Relaxed structures from a DFT study of Co in place of Zn at the 180° domain wall on (21-30) in wurtzite ZnO

They can include metastable forms and reference structures, such as a clean host or a free molecule. Learned potentials proposed many of the starting structures, and made any amorphous part.

The defect with the wall at one place (CoO108Zn107, net moment 3 μB), relaxed in r2SCAN+rVV10:
216
Lattice="10.3901 0 0 0 8.5351 0 -0.0003 3.0373 28.6637" pbc="T T T"
O 2.864 0.242 0.39
O 8.059 0.242 0.39
Zn 4.892 0.257 0.401
Zn 10.087 0.257 0.401
Zn 2.294 2.05 0.76
Zn 7.489 2.05 0.76
O 0.266 2.068 0.755
O 5.461 2.068 0.755
O 2.86 5.736 1.462
Zn 4.886 5.742 1.478
O 8.055 5.736 1.462
Zn 10.081 5.742 1.478
O 0.285 7.567 1.799
Zn 2.259 7.558 1.785
O 5.48 7.567 1.799
Zn 7.455 7.558 1.785
O 2.88 2.685 2.505
Zn 4.852 2.688 2.5
O 8.075 2.685 2.505
Zn 10.047 2.688 2.5
O 0.283 4.512 2.862
Zn 2.256 4.513 2.852
O 5.478 4.512 2.862
Zn 7.451 4.513 2.852
O 2.877 8.173 3.554
Zn 4.847 8.178 3.561
O 8.072 8.173 3.554
Zn 10.042 8.178 3.561
O 0.279 1.469 3.913
Zn 2.251 1.463 3.913
O 5.474 1.469 3.913
Zn 7.446 1.463 3.913
O 2.877 5.122 4.617
Zn 4.847 5.124 4.622
O 8.072 5.122 4.617
Zn 10.042 5.124 4.622
O 0.279 6.954 4.964
Zn 2.253 6.952 4.961
O 5.474 6.954 4.964
Zn 7.448 6.952 4.961
O 2.877 2.074 5.672
Zn 4.849 2.075 5.673
O 8.072 2.074 5.672
Zn 10.044 2.075 5.673
O 0.279 3.904 6.025
Zn 2.251 3.903 6.024
O 5.474 3.904 6.025
Zn 7.446 3.903 6.024
O 2.877 7.561 6.723
Zn 4.849 7.562 6.725
O 8.072 7.561 6.724
Zn 10.044 7.562 6.725
O 0.279 0.855 7.08
Zn 2.252 0.854 7.079
O 5.474 0.855 7.08
Zn 7.447 0.854 7.079
O 2.877 4.513 7.783
Zn 4.849 4.514 7.785
O 8.072 4.513 7.783
Zn 10.044 4.514 7.784
O 0.279 6.343 8.134
Zn 2.252 6.343 8.133
O 5.474 6.343 8.134
Zn 7.447 6.343 8.133
O 2.876 1.463 8.84
Zn 4.849 1.464 8.841
O 8.072 1.463 8.84
Zn 10.045 1.464 8.841
O 0.279 3.293 9.19
Zn 2.251 3.293 9.189
O 5.474 3.293 9.19
Zn 7.446 3.292 9.189
O 2.876 6.951 9.893
Zn 4.849 6.952 9.895
O 8.072 6.951 9.894
Zn 10.044 6.952 9.894
O 0.279 8.78 10.25
Zn 2.251 8.78 10.249
O 5.474 8.781 10.25
Zn 7.447 8.779 10.248
O 2.877 3.903 10.948
O 8.072 3.902 10.949
Zn 10.044 3.903 10.95
Zn 4.85 3.903 10.95
O 0.279 5.732 11.302
Zn 2.251 5.731 11.301
O 5.474 5.732 11.302
Zn 7.446 5.731 11.301
O 2.878 9.387 12.01
Zn 4.851 9.389 12.013
O 8.072 9.387 12.01
Zn 10.045 9.389 12.012
O 0.281 2.683 12.352
Zn 2.25 2.682 12.351
O 5.474 2.685 12.357
Zn 7.445 2.682 12.352
O 2.877 6.337 13.061
Zn 4.848 6.343 13.061
O 8.072 6.337 13.061
Zn 10.043 6.343 13.061
O 0.278 8.169 13.419
Zn 2.249 8.164 13.413
O 5.474 8.168 13.42
Zn 7.444 8.163 13.413
O 2.88 3.294 14.112
Zn 4.853 3.293 14.122
O 8.073 3.294 14.112
Co 10.051 3.293 14.12
O 0.284 5.125 14.47
Zn 2.254 5.119 14.475
O 5.478 5.121 14.469
Zn 7.451 5.118 14.474
O 2.882 8.774 15.175
Zn 4.857 8.784 15.189
O 8.077 8.774 15.175
Zn 10.052 8.783 15.188
O 0.263 2.069 15.514
Zn 2.288 2.063 15.496
O 5.457 2.071 15.512
Zn 7.485 2.064 15.495
O 2.864 5.738 16.219
O 8.057 5.738 16.219
Zn 4.892 5.756 16.214
Zn 10.086 5.757 16.215
Zn 2.295 7.549 16.573
Zn 7.489 7.549 16.573
O 0.265 7.565 16.584
O 5.461 7.565 16.584
Zn 0.301 2.69 17.375
O 2.33 2.675 17.363
Zn 5.497 2.69 17.374
O 7.526 2.674 17.362
Zn 2.9 4.483 17.73
O 4.929 4.502 17.725
Zn 8.095 4.483 17.73
O 10.124 4.502 17.725
O 2.334 8.169 18.435
O 7.529 8.168 18.435
Zn 0.308 8.176 18.451
Zn 5.502 8.175 18.451
Zn 2.935 9.991 18.758
O 4.909 10 18.772
Zn 8.13 9.99 18.758
O 10.104 10 18.773
Zn 0.342 5.122 19.47
O 2.314 5.119 19.475
Zn 5.537 5.122 19.47
O 7.509 5.119 19.475
Zn 2.938 6.947 19.824
O 4.911 6.945 19.835
Zn 8.133 6.946 19.825
O 10.106 6.945 19.835
Zn 0.347 10.61 20.535
O 2.318 10.605 20.528
Zn 5.542 10.61 20.535
O 7.513 10.605 20.528
Zn 2.944 3.896 20.881
O 4.915 3.902 20.882
Zn 8.139 3.896 20.881
O 10.11 3.902 20.882
Zn 0.347 7.558 21.595
O 2.317 7.554 21.59
Zn 5.542 7.558 21.595
O 7.513 7.554 21.59
Zn 2.942 9.385 21.935
O 4.915 9.387 21.939
Zn 8.136 9.385 21.935
O 10.11 9.387 21.939
Zn 0.346 4.509 22.642
O 2.318 4.508 22.64
Zn 5.54 4.509 22.642
O 7.513 4.508 22.64
Zn 2.943 6.335 22.996
O 4.915 6.336 22.998
Zn 8.138 6.335 22.996
O 10.11 6.336 22.998
Zn 0.344 9.994 23.703
O 2.317 9.992 23.699
Zn 5.539 9.994 23.703
O 7.512 9.992 23.699
Zn 2.944 3.286 24.043
O 4.915 3.289 24.048
Zn 8.139 3.286 24.043
O 10.11 3.289 24.048
Zn 0.346 6.948 24.757
O 2.317 6.942 24.756
Zn 5.541 6.948 24.757
O 7.512 6.942 24.756
Zn 2.945 8.769 25.103
O 4.915 8.774 25.11
Zn 8.14 8.769 25.103
O 10.11 8.774 25.11
Zn 0.341 3.898 25.813
O 2.313 3.899 25.802
Zn 5.536 3.898 25.813
O 7.508 3.898 25.802
Zn 2.94 5.722 26.168
O 4.911 5.725 26.163
Zn 8.135 5.722 26.168
O 10.106 5.725 26.163
Zn 0.337 9.388 26.88
O 2.311 9.379 26.866
Zn 5.532 9.388 26.88
O 7.506 9.379 26.866
Zn 2.905 11.204 27.187
O 4.931 11.21 27.203
Zn 8.1 11.204 27.187
O 10.126 11.21 27.203
O 2.331 6.342 27.912
O 7.526 6.342 27.912
Zn 0.302 6.361 27.908
Zn 5.497 6.361 27.908
Zn 2.899 8.154 28.264
O 4.928 8.169 28.275
Zn 8.094 8.154 28.264
O 10.123 8.169 28.275

The defect with the wall at one place (CoO108Zn107, net moment 3 μB), relaxed in r2SCAN+rVV10:
216
Lattice="10.3901 0 0 0 8.5351 0 -0.0003 3.0373 28.6637" pbc="T T T"
O 2.863 0.242 0.391
O 8.059 0.242 0.391
Zn 4.892 0.257 0.402
Zn 10.087 0.257 0.402
O 0.265 2.069 0.753
Zn 2.294 2.05 0.758
O 5.46 2.069 0.753
Zn 7.489 2.05 0.758
O 2.86 5.735 1.463
Zn 4.886 5.742 1.479
O 8.055 5.736 1.463
Zn 10.081 5.742 1.479
O 0.285 7.567 1.8
Zn 2.259 7.558 1.786
O 5.48 7.567 1.799
Zn 7.454 7.558 1.786
O 2.88 2.686 2.504
Zn 4.852 2.688 2.498
O 8.075 2.686 2.504
Zn 10.047 2.688 2.498
O 0.283 4.512 2.863
Zn 2.256 4.513 2.852
O 5.478 4.512 2.863
Zn 7.451 4.513 2.852
O 2.876 8.173 3.555
Zn 4.847 8.178 3.561
O 8.071 8.173 3.555
Zn 10.042 8.178 3.561
O 0.279 1.469 3.911
Zn 2.251 1.464 3.911
O 5.474 1.469 3.911
Zn 7.446 1.464 3.911
O 2.876 5.122 4.618
Zn 4.847 5.124 4.623
O 8.071 5.122 4.617
Zn 10.042 5.124 4.623
O 0.279 6.954 4.964
Zn 2.252 6.952 4.962
O 5.474 6.954 4.964
Zn 7.447 6.952 4.962
O 2.876 2.075 5.67
Zn 4.848 2.076 5.671
O 8.071 2.075 5.67
Zn 10.044 2.076 5.671
O 0.279 3.904 6.026
Zn 2.251 3.903 6.025
O 5.474 3.904 6.026
Zn 7.446 3.904 6.024
O 2.876 7.561 6.724
Zn 4.849 7.562 6.726
O 8.071 7.561 6.724
Zn 10.044 7.562 6.726
O 0.279 0.856 7.078
Zn 2.251 0.855 7.077
O 5.474 0.856 7.078
Zn 7.446 0.855 7.077
O 2.876 4.513 7.785
Zn 4.848 4.514 7.786
O 8.071 4.513 7.785
Zn 10.043 4.514 7.786
O 0.279 6.343 8.135
Zn 2.251 6.343 8.134
O 5.474 6.343 8.135
Zn 7.446 6.343 8.134
O 2.876 1.465 8.837
Zn 4.848 1.465 8.838
O 8.072 1.465 8.837
Zn 10.044 1.466 8.838
O 0.279 3.294 9.193
Zn 2.251 3.293 9.192
O 5.474 3.294 9.193
Zn 7.446 3.293 9.192
O 2.876 6.95 9.895
Zn 4.849 6.951 9.896
O 8.071 6.95 9.895
Zn 10.044 6.951 9.896
O 0.279 8.78 10.245
Zn 2.251 8.78 10.244
O 5.474 8.781 10.245
Zn 7.446 8.78 10.243
O 2.877 3.903 10.952
Zn 4.849 3.904 10.953
O 8.071 3.903 10.952
Zn 10.043 3.904 10.953
O 0.279 5.733 11.305
Zn 2.251 5.732 11.303
O 5.474 5.733 11.305
Zn 7.446 5.732 11.303
O 2.877 9.389 12.004
Zn 4.849 9.39 12.005
O 8.071 9.39 12.003
Zn 10.043 9.39 12.005
O 0.28 2.682 12.356
Zn 2.251 2.682 12.357
O 5.474 2.683 12.36
Zn 7.447 2.683 12.36
O 2.877 6.339 13.065
Zn 4.85 6.341 13.068
O 8.072 6.339 13.065
Zn 10.045 6.341 13.068
O 0.279 8.172 13.412
Zn 2.25 8.169 13.407
O 5.474 8.171 13.412
Zn 7.445 8.169 13.407
O 2.875 3.289 14.119
Zn 4.848 3.294 14.118
O 8.071 3.289 14.118
Co 10.049 3.293 14.12
O 0.28 5.124 14.475
Zn 2.249 5.116 14.469
O 5.474 5.12 14.475
Zn 7.446 5.114 14.468
O 2.881 8.78 15.166
Zn 4.854 8.78 15.177
O 8.076 8.781 15.167
Zn 10.048 8.779 15.178
O 0.285 2.068 15.531
Zn 2.255 2.069 15.533
O 5.478 2.072 15.526
Zn 7.45 2.071 15.531
O 2.883 5.726 16.23
Zn 4.858 5.735 16.244
O 8.078 5.726 16.23
Zn 10.052 5.735 16.244
O 0.263 7.557 16.567
Zn 2.289 7.55 16.551
O 5.458 7.558 16.567
Zn 7.484 7.551 16.551
O 2.864 2.689 17.277
Zn 4.893 2.708 17.272
O 8.058 2.689 17.276
Zn 10.086 2.707 17.273
O 0.266 4.516 17.639
Zn 2.295 4.501 17.628
O 5.461 4.516 17.639
Zn 7.49 4.501 17.627
Zn 0.302 8.178 18.429
O 2.331 8.162 18.417
Zn 5.497 8.177 18.429
O 7.526 8.161 18.417
Zn 2.901 9.969 18.788
O 4.929 9.988 18.784
Zn 8.094 9.969 18.788
O 10.123 9.988 18.784
Zn 0.308 5.128 19.506
O 2.334 5.121 19.489
Zn 5.503 5.128 19.506
O 7.529 5.12 19.489
Zn 2.935 6.943 19.813
Zn 8.13 6.943 19.813
O 4.909 6.952 19.827
O 10.104 6.952 19.827
Zn 0.342 10.607 20.529
O 2.314 10.604 20.534
Zn 5.537 10.607 20.529
O 7.509 10.604 20.534
Zn 2.939 3.897 20.877
O 4.911 3.897 20.889
Zn 8.134 3.897 20.877
O 10.106 3.897 20.889
Zn 0.347 7.563 21.589
O 2.318 7.558 21.582
Zn 5.542 7.563 21.589
O 7.513 7.558 21.582
Zn 2.943 9.383 21.942
O 4.915 9.389 21.943
Zn 8.139 9.383 21.942
O 10.11 9.389 21.943
Zn 0.347 4.509 22.649
O 2.318 4.506 22.642
Zn 5.542 4.509 22.649
O 7.513 4.506 22.642
Zn 2.942 6.336 22.988
O 4.915 6.338 22.991
Zn 8.137 6.336 22.988
O 10.11 6.338 22.991
Zn 0.344 9.995 23.706
O 2.317 9.992 23.702
Zn 5.539 9.995 23.706
O 7.513 9.992 23.702
Zn 2.945 3.287 24.045
Zn 8.14 3.287 24.045
O 4.915 3.289 24.051
O 10.11 3.29 24.051
Zn 0.346 6.948 24.752
O 2.317 6.942 24.75
Zn 5.541 6.948 24.752
O 7.512 6.942 24.75
Zn 2.945 8.767 25.105
O 4.915 8.773 25.111
Zn 8.14 8.767 25.105
O 10.11 8.773 25.111
Zn 0.341 3.898 25.816
O 2.313 3.899 25.805
Zn 5.536 3.898 25.816
O 7.508 3.899 25.805
Zn 2.939 5.724 26.165
O 4.911 5.726 26.16
Zn 8.134 5.724 26.165
O 10.106 5.726 26.16
Zn 0.337 9.388 26.881
O 2.311 9.379 26.867
Zn 5.532 9.388 26.881
O 7.506 9.379 26.867
Zn 2.905 11.203 27.188
O 4.931 11.21 27.204
Zn 8.1 11.203 27.188
O 10.126 11.21 27.204
O 2.331 6.342 27.91
O 7.526 6.342 27.91
Zn 0.302 6.361 27.906
Zn 5.497 6.361 27.906
Zn 2.899 8.153 28.265
O 4.928 8.169 28.276
Zn 8.094 8.153 28.265
O 10.123 8.169 28.276
